Relaxed structures from a DFT study of the reaction O-H* + Sn(tBu)(NMe2)3 → O-Sn(tBu)(NMe2)2* + HNMe2 (first ligand exchange) on hydroxylated β-Ga2O3(010), with 5.8 terminal OH and 5.8 bridging OH per nm²

They can include metastable forms and reference structures, such as a clean host or a free molecule. Learned potentials proposed many of the starting structures, and made any amorphous part.

A slab (C8Ga48H52N2O88Sn), relaxed in r2SCAN+rVV10 with the first 64 atoms held:
199
Lattice="11.595 0 0 -2.9132 11.8541 0 0 0 30" pbc="T T F"
H 0.086 2.013 6
H 5.876 2.017 6.003
H 3.481 5.823 6.08
H 9.279 5.826 6.08
H 0.776 6.104 6.14
H 6.575 6.106 6.142
H 3.143 9.469 6.338
H 8.938 9.467 6.337
O 2.661 6.245 6.365
O 8.458 6.245 6.366
O -0.102 5.953 6.536
O 5.697 5.956 6.537
O 2.764 10.25 6.752
O 8.56 10.249 6.75
O -0.211 1.915 6.909
O 5.583 1.913 6.912
H -0.789 7.461 7.335
H 5.008 7.463 7.335
H 4.661 0.448 7.402
H 10.461 0.448 7.402
H -1.98 11.414 7.382
H 3.818 11.414 7.382
H 4.384 3.201 7.571
H 10.173 3.206 7.567
Ga 0.117 4.928 8.009
Ga 5.914 4.929 8.009
Ga 2.827 6.977 7.999
Ga 8.624 6.977 8
O 1.466 0.061 8.066
O 7.263 0.061 8.067
O -1.32 7.886 8.054
O 4.477 7.888 8.054
O 1.3 11.826 8.139
O 7.098 11.827 8.137
O 1.547 3.789 8.156
O 7.344 3.789 8.156
O 4.306 3.982 8.152
O 10.102 3.982 8.155
O 1.374 8.075 8.207
O 7.172 8.075 8.207
Ga 1.709 9.922 8.244
Ga 7.506 9.922 8.243
Ga 1.116 1.959 8.26
Ga 6.912 1.959 8.261
Ga 2.921 4.041 9.534
Ga 8.717 4.042 9.535
Ga 4.236 1.048 9.645
Ga 10.034 1.049 9.644
O 2.686 2.036 9.598
O 8.483 2.036 9.598
O 0.06 5.902 9.586
O 5.857 5.903 9.587
O 2.857 5.961 9.554
O 8.654 5.961 9.555
Ga -0.029 7.827 9.558
Ga 5.768 7.827 9.558
O 0.17 9.835 9.603
O 5.967 9.835 9.604
Ga -1.381 10.825 9.586
Ga 4.416 10.825 9.586
O 2.834 9.941 9.747
O 8.632 9.941 9.747
O 0.026 1.931 9.768
O 5.823 1.93 9.769
O 4.152 3.979 11.047
O 9.948 3.977 11.047
O -1.295 7.882 11.035
O 4.506 7.88 11.039
O 1.541 3.845 11.134
O 7.337 3.848 11.133
Ga -0.034 4.837 11.069
Ga 5.762 4.845 11.079
Ga 2.898 7.003 11.07
Ga 8.694 7.005 11.07
O 1.328 8.013 11.138
O 7.13 8.018 11.143
O 4.277 0.042 11.178
O 10.071 0.049 11.189
Ga 1.328 1.867 11.221
Ga 7.128 1.87 11.217
Ga 1.547 9.988 11.211
Ga 7.353 9.994 11.217
O -1.402 11.811 11.166
O 4.391 11.815 11.157
Ga 2.989 4.041 12.565
Ga 8.781 4.045 12.559
O 0.047 5.902 12.569
O 5.844 5.906 12.585
O 2.816 5.958 12.586
O 8.603 5.958 12.584
Ga -0.133 7.82 12.56
Ga 5.669 7.822 12.567
O 0.087 9.802 12.649
Ga 4.351 1.066 12.708
Ga 10.152 1.059 12.736
O 5.966 1.928 12.747
O 2.776 2.059 12.653
O 8.574 2.059 12.657
O 5.892 9.803 12.651
O 2.706 9.932 12.743
Ga -1.475 10.826 12.738
Ga 4.317 10.806 12.708
O 0.177 1.91 12.752
O 8.505 9.955 12.757
O 4.301 3.993 13.997
O 10.088 4.007 14
O -1.431 7.837 14
O 4.367 7.865 14.006
Ga 0.081 4.895 14.089
Ga 5.873 4.906 14.119
Ga 2.791 6.96 14.125
Ga 8.577 6.955 14.128
O 4.277 0.026 14.215
Ga 7.214 1.899 14.236
O 1.635 3.912 14.168
O 7.426 3.908 14.164
O 1.234 7.943 14.155
O 7.029 7.954 14.171
Ga 1.439 9.948 14.228
Ga 7.237 9.958 14.241
O 10.071 0.033 14.264
Ga 1.422 1.908 14.263
O -1.419 11.835 14.305
O 4.376 11.824 14.251
Ga 3.226 4.023 15.532
Ga 8.991 3.999 15.507
Ga -0.328 7.838 15.516
Ga 5.457 7.855 15.536
O 2.819 2.183 15.614
O 8.587 2.163 15.62
O 0.088 5.953 15.619
O 5.869 5.971 15.642
O 0.026 9.673 15.575
O 5.825 9.703 15.611
O 0.042 1.977 15.664
O 2.828 5.899 15.659
O 8.627 5.879 15.66
O 8.548 9.893 15.744
Ga 4.229 1.03 15.765
Ga 10.025 1.039 15.817
O 5.902 1.938 15.769
O 2.721 9.908 15.765
Ga 4.371 10.81 15.808
Ga -1.373 10.81 15.856
H -0.044 2.772 16.225
H -0.373 5.458 16.339
H 5.358 5.459 16.34
H 3.354 6.417 16.348
H 9.164 6.403 16.336
H 2.159 10.4 16.432
H 6.452 1.485 16.453
H 8.003 10.283 16.463
H 5.051 3.472 16.916
O 10.317 4.045 16.862
O 4.432 4.214 16.943
O -1.457 7.533 16.97
O 4.313 7.585 16.979
O 1.34 11.735 17.118
H -1.97 8.31 17.214
H 3.747 8.344 17.157
O 7.375 0.002 17.28
O 10.211 0.027 17.309
O -1.418 11.458 17.545
H 6.404 11.737 17.669
H 10.023 4.016 17.776
H -2.326 11.731 17.755
H 3.78 11.746 17.998
H 1.438 2.091 18.104
H 1.347 8.545 18.082
H 5.59 2.261 18.588
H 2.832 3.071 18.584
H 2.636 9.548 18.795
C 1.965 2.519 18.958
C 1.712 9.006 19.019
Sn 0.767 11.818 19.019
H 7.206 1.8 19.14
H -0.902 8.638 19.119
C 6.137 1.752 19.389
H 1.301 3.246 19.447
N 5.697 0.371 19.524
N 0.741 9.888 19.63
H 1.971 8.185 19.702
H 0.519 0.266 19.784
C 2.358 1.453 19.975
C -0.484 9.192 19.969
H 5.993 2.341 20.307
H -1.243 9.887 20.327
C 1.12 0.767 20.543
C 3.347 11.641 20.732
H 4.442 11.586 20.654
H 3.998 2.661 20.764
H -0.294 8.462 20.769
H 2.964 10.631 20.883
H 0.486 1.531 21.012
C 3.149 2.08 21.12
H 1.374 0.04 21.318
H 6.031 0.375 21.636
H 2.491 2.767 21.669
H 3.512 1.336 21.833

A slab (C8Ga48H52N2O88Sn), relaxed in r2SCAN+rVV10 with the first 64 atoms held:
199
Lattice="11.595 0 0 -2.9132 11.8541 0 0 0 30" pbc="T T F"
H 0.086 2.013 6
H 5.876 2.017 6.003
H 3.481 5.823 6.08
H 9.279 5.826 6.08
H 0.776 6.104 6.14
H 6.575 6.106 6.142
H 3.143 9.469 6.338
H 8.938 9.467 6.337
O 2.661 6.245 6.365
O 8.458 6.245 6.366
O -0.102 5.953 6.536
O 5.697 5.956 6.537
O 2.764 10.25 6.752
O 8.56 10.249 6.75
O -0.211 1.915 6.909
O 5.583 1.913 6.912
H -0.789 7.461 7.335
H 5.008 7.463 7.335
H 4.661 0.448 7.402
H 10.461 0.448 7.402
H -1.98 11.414 7.382
H 3.818 11.414 7.382
H 4.384 3.201 7.571
H 10.173 3.206 7.567
Ga 0.117 4.928 8.009
Ga 5.914 4.929 8.009
Ga 2.827 6.977 7.999
Ga 8.624 6.977 8
O 1.466 0.061 8.066
O 7.263 0.061 8.067
O -1.32 7.886 8.054
O 4.477 7.888 8.054
O 1.3 11.826 8.139
O 7.098 11.827 8.137
O 1.547 3.789 8.156
O 7.344 3.789 8.156
O 4.306 3.982 8.152
O 10.102 3.982 8.155
O 1.374 8.075 8.207
O 7.172 8.075 8.207
Ga 1.709 9.922 8.244
Ga 7.506 9.922 8.243
Ga 1.116 1.959 8.26
Ga 6.912 1.959 8.261
Ga 2.921 4.041 9.534
Ga 8.717 4.042 9.535
Ga 4.236 1.048 9.645
Ga 10.034 1.049 9.644
O 2.686 2.036 9.598
O 8.483 2.036 9.598
O 0.06 5.902 9.586
O 5.857 5.903 9.587
O 2.857 5.961 9.554
O 8.654 5.961 9.555
Ga -0.029 7.827 9.558
Ga 5.768 7.827 9.558
O 0.17 9.835 9.603
O 5.967 9.835 9.604
Ga -1.381 10.825 9.586
Ga 4.416 10.825 9.586
O 2.834 9.941 9.747
O 8.632 9.941 9.747
O 0.026 1.931 9.768
O 5.823 1.93 9.769
O 4.15 3.972 11.042
O 9.949 3.98 11.048
O -1.295 7.877 11.041
O 4.505 7.887 11.04
O 1.539 3.846 11.131
O 7.34 3.843 11.136
Ga -0.034 4.841 11.071
Ga 5.76 4.831 11.061
Ga 2.899 7.009 11.067
Ga 8.693 6.999 11.076
O 1.329 8.017 11.14
O 7.129 8.017 11.14
O 4.277 0.049 11.189
O 10.073 0.046 11.188
Ga 1.327 1.867 11.22
Ga 7.13 1.867 11.223
Ga 1.548 9.994 11.214
Ga 7.35 9.992 11.215
O -1.402 11.813 11.158
O 4.396 11.813 11.157
Ga 2.982 4.042 12.558
Ga 8.789 4.035 12.564
O 0.051 5.905 12.572
O 5.847 5.906 12.551
O 2.817 5.96 12.578
O 8.611 5.954 12.595
Ga -0.131 7.822 12.566
Ga 5.671 7.821 12.567
Ga 4.355 1.07 12.73
Ga 10.153 1.052 12.739
O 0.173 1.914 12.746
O 2.774 2.057 12.654
O 8.581 2.055 12.664
O 0.087 9.803 12.652
O 5.887 9.801 12.656
O 2.703 9.945 12.749
Ga -1.479 10.821 12.72
Ga 4.317 10.814 12.713
O 5.978 1.916 12.751
O 8.505 9.945 12.751
O 4.308 3.993 13.974
O 10.097 4.011 14.006
O -1.417 7.837 14.024
O 4.374 7.85 14.018
Ga 0.094 4.893 14.09
Ga 5.891 4.889 14.06
Ga 2.79 6.955 14.121
Ga 8.59 6.954 14.138
O 1.646 3.909 14.157
O 7.442 3.9 14.173
O 1.242 7.949 14.167
O 7.038 7.943 14.154
Ga 7.237 9.941 14.238
Ga 1.439 9.97 14.235
O 4.256 0.045 14.251
O 10.063 0.019 14.265
Ga 1.421 1.907 14.258
Ga 7.211 1.887 14.27
O -1.438 11.834 14.276
O 4.371 11.82 14.267
Ga 3.261 4 15.517
Ga 9.012 3.992 15.515
Ga -0.295 7.846 15.529
Ga 5.463 7.827 15.545
O 0.031 1.976 15.642
O 2.794 2.182 15.638
O 8.591 2.162 15.644
O 0.111 5.946 15.624
O 2.853 5.877 15.647
O 5.919 5.952 15.579
O 0.032 9.693 15.582
O 5.842 9.662 15.619
O 5.84 1.951 15.69
O 8.657 5.887 15.682
O 8.536 9.873 15.745
O 2.713 9.955 15.746
Ga 4.211 1.03 15.822
Ga 10.023 1.021 15.823
Ga -1.411 10.796 15.812
Ga 4.395 10.771 15.805
H -0.02 2.749 16.232
H 5.734 2.767 16.226
H 5.438 5.386 16.249
H -0.362 5.459 16.341
H 3.404 6.435 16.3
H 9.2 6.393 16.356
H 8.007 10.296 16.462
H 2.186 10.409 16.454
O 4.616 4.062 16.821
O 10.324 4.053 16.885
O 4.26 7.569 16.937
O -1.35 7.524 17.031
O 10.275 0.008 17.301
O 1.467 11.83 17.278
H -1.777 8.313 17.379
O 4.635 11.618 17.382
H 6.904 0.47 17.505
O -1.277 11.486 17.471
H 0.804 0.041 17.742
H 4.392 4.523 17.682
H 7.296 7.77 17.661
H 0.58 11.683 17.654
H 6.469 11.702 17.661
H 10.008 4.007 17.791
H 1.673 8.8 17.823
H 1.996 5.466 18.091
H 6.81 6.127 18.127
C 7.132 7.093 18.524
H 2.426 3.884 18.76
H 1.028 7.472 18.803
C 1.422 8.49 18.84
C 2.467 4.968 18.943
Sn 4.234 7.443 18.906
H 8.114 6.953 18.995
H 3.313 10.532 18.965
N 3.859 5.391 19.086
H 0.608 9.142 19.183
H 6.771 9.662 19.275
N 6.183 7.607 19.494
H 1.857 5.165 19.837
C 2.612 8.629 19.789
C 3.016 10.092 19.917
H 4.53 3.637 20.033
C 6.63 8.88 20.039
C 4.492 4.718 20.217
H 2.152 10.66 20.286
H 5.511 5.083 20.351
H 7.594 8.742 20.545
H 3.833 10.233 20.628
H 5.921 9.253 20.78
H 2.001 6.988 21.105
H 3.947 4.871 21.162
C 2.29 8.04 21.159
H 1.445 8.59 21.593
H 3.129 8.13 21.853

A slab (C8Ga48H52N2O88Sn), relaxed in r2SCAN+rVV10 with the first 64 atoms held:
199
Lattice="11.595 0 0 -2.9132 11.8541 0 0 0 30" pbc="T T F"
H 0.086 2.013 6
H 5.876 2.017 6.003
H 3.481 5.823 6.08
H 9.279 5.826 6.08
H 0.776 6.104 6.14
H 6.575 6.106 6.142
H 3.143 9.469 6.338
H 8.938 9.467 6.337
O 2.661 6.245 6.365
O 8.458 6.245 6.366
O -0.102 5.953 6.536
O 5.697 5.956 6.537
O 2.764 10.25 6.752
O 8.56 10.249 6.75
O -0.211 1.915 6.909
O 5.583 1.913 6.912
H -0.789 7.461 7.335
H 5.008 7.463 7.335
H 4.661 0.448 7.402
H 10.461 0.448 7.402
H -1.98 11.414 7.382
H 3.818 11.414 7.382
H 4.384 3.201 7.571
H 10.173 3.206 7.567
Ga 0.117 4.928 8.009
Ga 5.914 4.929 8.009
Ga 2.827 6.977 7.999
Ga 8.624 6.977 8
O 1.466 0.061 8.066
O 7.263 0.061 8.067
O -1.32 7.886 8.054
O 4.477 7.888 8.054
O 1.3 11.826 8.139
O 7.098 11.827 8.137
O 1.547 3.789 8.156
O 7.344 3.789 8.156
O 4.306 3.982 8.152
O 10.102 3.982 8.155
O 1.374 8.075 8.207
O 7.172 8.075 8.207
Ga 1.709 9.922 8.244
Ga 7.506 9.922 8.243
Ga 1.116 1.959 8.26
Ga 6.912 1.959 8.261
Ga 2.921 4.041 9.534
Ga 8.717 4.042 9.535
Ga 4.236 1.048 9.645
Ga 10.034 1.049 9.644
O 2.686 2.036 9.598
O 8.483 2.036 9.598
O 0.06 5.902 9.586
O 5.857 5.903 9.587
O 2.857 5.961 9.554
O 8.654 5.961 9.555
Ga -0.029 7.827 9.558
Ga 5.768 7.827 9.558
O 0.17 9.835 9.603
O 5.967 9.835 9.604
Ga -1.381 10.825 9.586
Ga 4.416 10.825 9.586
O 2.834 9.941 9.747
O 8.632 9.941 9.747
O 0.026 1.931 9.768
O 5.823 1.93 9.769
O 4.149 3.976 11.048
O 9.948 3.973 11.047
O -1.296 7.881 11.035
O 4.504 7.881 11.038
O 1.538 3.845 11.132
O 7.339 3.843 11.131
Ga -0.037 4.837 11.067
Ga 5.762 4.835 11.067
Ga 2.897 7.006 11.07
Ga 8.694 7.003 11.072
O 1.328 8.016 11.137
O 7.129 8.018 11.142
O 4.274 0.045 11.18
O 10.072 0.05 11.189
Ga 1.329 1.865 11.221
Ga 7.13 1.863 11.218
Ga 1.55 9.992 11.214
Ga 7.351 9.995 11.216
O -1.402 11.811 11.167
O 4.394 11.809 11.166
Ga 2.978 4.045 12.559
Ga 8.781 4.036 12.559
O 0.042 5.904 12.565
O 5.844 5.902 12.565
O 2.81 5.961 12.586
O 8.605 5.95 12.583
Ga -0.132 7.823 12.559
Ga 5.669 7.822 12.563
O 0.086 9.803 12.65
Ga 4.353 1.074 12.709
Ga 10.151 1.057 12.738
O 0.174 1.911 12.75
O 5.973 1.923 12.739
O 2.773 2.065 12.659
O 8.575 2.054 12.664
O 5.888 9.803 12.65
O 2.708 9.936 12.746
Ga -1.475 10.827 12.74
Ga 4.318 10.814 12.733
O 8.505 9.958 12.755
O 4.282 4.017 14.003
O 10.088 4.003 14.002
O -1.429 7.831 14
O 4.375 7.845 14.013
Ga 0.073 4.905 14.089
Ga 5.878 4.889 14.081
Ga 8.583 6.944 14.128
Ga 2.789 6.963 14.127
O 4.263 0.034 14.215
O 1.626 3.922 14.167
O 7.432 3.903 14.165
O 1.232 7.941 14.154
O 7.037 7.942 14.157
Ga 1.44 9.957 14.23
Ga 7.238 9.957 14.237
O 10.061 0.033 14.265
Ga 1.399 1.907 14.267
Ga 7.21 1.889 14.257
O -1.428 11.834 14.309
O 4.358 11.823 14.294
Ga 3.197 4.018 15.515
Ga 9 3.989 15.512
Ga -0.326 7.841 15.516
Ga 5.489 7.852 15.524
O 5.801 1.993 15.617
O 2.77 2.191 15.633
O 8.571 2.161 15.649
O 0.095 5.954 15.624
O 5.9 5.955 15.6
O 0.023 9.673 15.573
O 5.829 9.694 15.576
O 0.013 1.975 15.659
O 2.838 5.907 15.675
O 8.639 5.873 15.665
O 2.717 9.903 15.745
O 8.547 9.884 15.74
Ga 4.193 1.04 15.762
Ga 10.005 1.02 15.832
Ga -1.379 10.806 15.86
Ga 4.372 10.798 15.855
H 5.803 2.732 16.246
H -0.074 2.771 16.219
H -0.369 5.461 16.343
H 5.434 5.454 16.312
H 3.379 6.426 16.347
H 9.178 6.399 16.339
H 2.158 10.365 16.429
H 8.002 10.286 16.455
O 10.327 4.048 16.869
O 4.506 4.074 16.889
O -1.452 7.531 16.973
O 4.421 7.516 17.014
O 1.323 11.74 17.107
H -1.967 8.307 17.217
O 10.221 -0.001 17.31
H 4.004 8.297 17.391
O 4.625 11.417 17.516
O -1.43 11.438 17.557
H 6.417 11.645 17.666
H 10.029 3.988 17.78
H 4.207 4.36 17.756
H -2.348 11.685 17.764
H 1.309 2.019 18.136
H 1.472 8.599 18.141
H 3.844 11.689 18.058
H 5.552 2.27 18.37
H 2.711 3.014 18.512
H 7.179 1.868 18.922
H 2.723 9.642 18.867
C 1.868 2.476 18.954
Sn 0.778 11.848 19.01
H -0.798 8.656 19.092
C 1.811 9.075 19.079
C 6.116 1.846 19.206
N 5.681 0.489 19.488
H 1.224 3.213 19.453
N 0.804 9.933 19.672
H 2.076 8.266 19.773
H 0.533 0.202 19.854
C 2.336 1.444 19.973
C -0.414 9.202 19.964
H 6 2.523 20.068
H -1.198 9.87 20.317
C 1.139 0.73 20.591
H 4.46 11.779 20.602
C 6.283 0.002 20.717
H 3.985 2.692 20.685
H -0.225 8.46 20.753
H 2.984 10.865 20.964
H 0.494 1.477 21.07
C 3.143 2.121 21.079
H 1.44 0.02 21.364
H 6.093 0.666 21.577
H 2.493 2.819 21.621
H 3.533 1.404 21.805

A slab (C8Ga48H52N2O88Sn), relaxed in r2SCAN+rVV10 with the first 64 atoms held:
199
Lattice="11.595 0 0 -2.9132 11.8541 0 0 0 30" pbc="T T F"
H 0.086 2.013 6
H 5.876 2.017 6.003
H 3.481 5.823 6.08
H 9.279 5.826 6.08
H 0.776 6.104 6.14
H 6.575 6.106 6.142
H 3.143 9.469 6.338
H 8.938 9.467 6.337
O 2.661 6.245 6.366
O 8.458 6.245 6.366
O -0.102 5.953 6.536
O 5.697 5.956 6.538
O 8.56 10.249 6.75
O 2.764 10.25 6.752
O -0.211 1.915 6.909
O 5.583 1.913 6.912
H -0.789 7.461 7.334
H 5.008 7.463 7.335
H 4.661 0.448 7.402
H 10.461 0.448 7.402
H -1.98 11.414 7.382
H 3.818 11.414 7.382
H 4.384 3.201 7.571
H 10.173 3.206 7.567
Ga 0.117 4.928 8.009
Ga 5.914 4.929 8.009
Ga 2.827 6.977 7.999
Ga 8.624 6.977 8
O 1.466 0.061 8.066
O 7.262 0.062 8.067
O -1.32 7.886 8.054
O 4.476 7.888 8.054
O 1.3 11.826 8.138
O 7.098 11.827 8.137
O 1.547 3.789 8.156
O 7.344 3.789 8.156
O 4.306 3.982 8.152
O 10.102 3.982 8.155
O 1.374 8.075 8.206
O 7.172 8.075 8.206
Ga 1.709 9.922 8.244
Ga 7.506 9.922 8.244
Ga 1.116 1.959 8.26
Ga 6.912 1.959 8.261
Ga 2.921 4.041 9.534
Ga 8.717 4.042 9.535
Ga 4.236 1.048 9.644
Ga 10.034 1.049 9.644
O 2.686 2.036 9.598
O 8.483 2.036 9.598
O 0.06 5.902 9.586
O 5.857 5.903 9.587
O 2.857 5.961 9.554
O 8.654 5.961 9.554
Ga -0.03 7.827 9.558
Ga 5.768 7.827 9.558
O 0.17 9.834 9.603
O 5.967 9.835 9.604
Ga -1.381 10.825 9.586
Ga 4.416 10.825 9.586
O 2.834 9.941 9.747
O 8.632 9.941 9.747
O 0.026 1.931 9.768
O 5.823 1.93 9.769
O 9.944 3.98 11.046
O -1.293 7.886 11.038
O 4.505 7.877 11.041
O 7.334 3.845 11.13
O 1.542 3.852 11.137
O 4.151 3.981 11.053
Ga -0.039 4.839 11.072
Ga 5.763 4.845 11.077
Ga 2.895 7.004 11.066
Ga 8.698 7.004 11.071
O 1.331 8.019 11.136
O 7.125 8.009 11.142
O 10.077 0.04 11.181
O 4.273 0.051 11.188
Ga 1.329 1.875 11.218
Ga 7.126 1.868 11.228
Ga 1.552 9.995 11.209
Ga 7.345 9.986 11.215
O -1.406 11.818 11.151
O 4.396 11.811 11.163
O 8.572 2.052 12.65
Ga 2.989 4.049 12.57
Ga 8.772 4.04 12.563
O 0.051 5.909 12.569
O 5.838 5.891 12.593
O 2.814 5.965 12.586
O 8.611 5.962 12.585
Ga -0.13 7.825 12.565
Ga 5.67 7.807 12.567
O 0.089 9.812 12.644
Ga 4.347 1.063 12.733
Ga 10.153 1.069 12.713
O 0.173 1.928 12.739
O 2.775 2.066 12.657
O 5.893 9.789 12.657
O 2.709 9.95 12.741
O 8.507 9.917 12.748
Ga -1.488 10.809 12.697
Ga 4.327 10.812 12.722
O 5.968 1.918 12.764
O 4.269 3.998 14.034
O 10.095 4.009 13.978
O -1.43 7.856 14.016
O 4.388 7.859 14.017
O 7.446 3.916 14.145
Ga 0.076 4.907 14.095
Ga 5.871 4.857 14.111
Ga 8.599 6.935 14.139
Ga 2.786 6.999 14.105
O 1.22 7.965 14.136
O 10.086 0.008 14.216
Ga 1.423 1.898 14.249
O 1.625 3.911 14.191
O 7.048 7.931 14.192
Ga 7.245 9.941 14.237
Ga 1.434 9.971 14.218
O -1.434 11.83 14.237
O 4.282 0.047 14.265
Ga 7.202 1.906 14.278
O 4.395 11.818 14.284
Ga 3.157 4.02 15.539
Ga 9.05 3.993 15.526
Ga 5.493 7.821 15.536
Ga -0.323 7.857 15.529
O 2.81 2.152 15.623
O 8.606 2.172 15.601
O 5.857 5.915 15.639
O 0.086 5.973 15.613
O 2.805 5.952 15.635
O 0.038 9.697 15.6
O 5.853 9.669 15.61
O 0.066 1.929 15.679
O 5.903 2.011 15.736
O 8.658 5.871 15.681
O 2.764 9.838 15.688
Ga 10.032 1.007 15.759
Ga 4.294 1.088 15.813
O 8.542 9.957 15.789
Ga -1.381 10.843 15.793
Ga 4.422 10.775 15.81
H -0.139 2.796 16.124
H 5.327 5.454 16.335
H 3.334 6.449 16.318
H -0.325 5.456 16.351
H 9.182 6.385 16.366
H 2.216 10.211 16.411
H 7.984 10.304 16.515
H 6.356 2.064 16.669
O 10.44 3.998 16.797
O 4.225 4.186 17.049
O -1.4 7.545 17.012
O 4.44 7.53 17.042
O 9.739 0.076 17.247
H 1.48 0.796 17.23
H 6.689 4.174 17.24
O 1.542 11.834 17.249
H -1.852 8.321 17.355
H 4.045 8.325 17.411
O -1.181 11.726 17.355
O 4.172 11.437 17.496
H 10.232 3.474 17.635
H 3.216 11.636 17.622
H 0.641 11.678 17.596
H 3.81 4.695 17.752
H 8.327 3.923 17.896
C 7.265 3.745 18.063
N 6.967 2.317 18.201
H -0.056 1.117 18.486
Sn 8.543 0.944 18.607
H 4.969 2.674 18.756
H 0.502 2.769 18.842
N 10.009 2.449 19.027
H 7 4.317 18.961
H 5.997 9.729 18.987
C -0.209 1.979 19.133
C 5.846 2.142 19.135
H 5.577 1.091 19.227
H 7.434 10.511 19.651
H 3.646 10.483 19.785
H 10.199 4.362 19.921
C 6.405 10.218 19.876
H 6.075 2.534 20.139
C 9.72 3.389 20.106
H 0.055 1.679 20.159
H 8.648 3.567 20.2
C 5.552 11.409 20.313
C 4.14 10.938 20.644
H 6.433 9.478 20.686
H 3.51 11.747 21.018
H 10.083 3.025 21.077
H 10.106 0.566 21.341
H 4.197 10.178 21.435
C 9.086 0.228 21.533
H 8.501 1.087 21.87
H 6.216 11.366 22.364
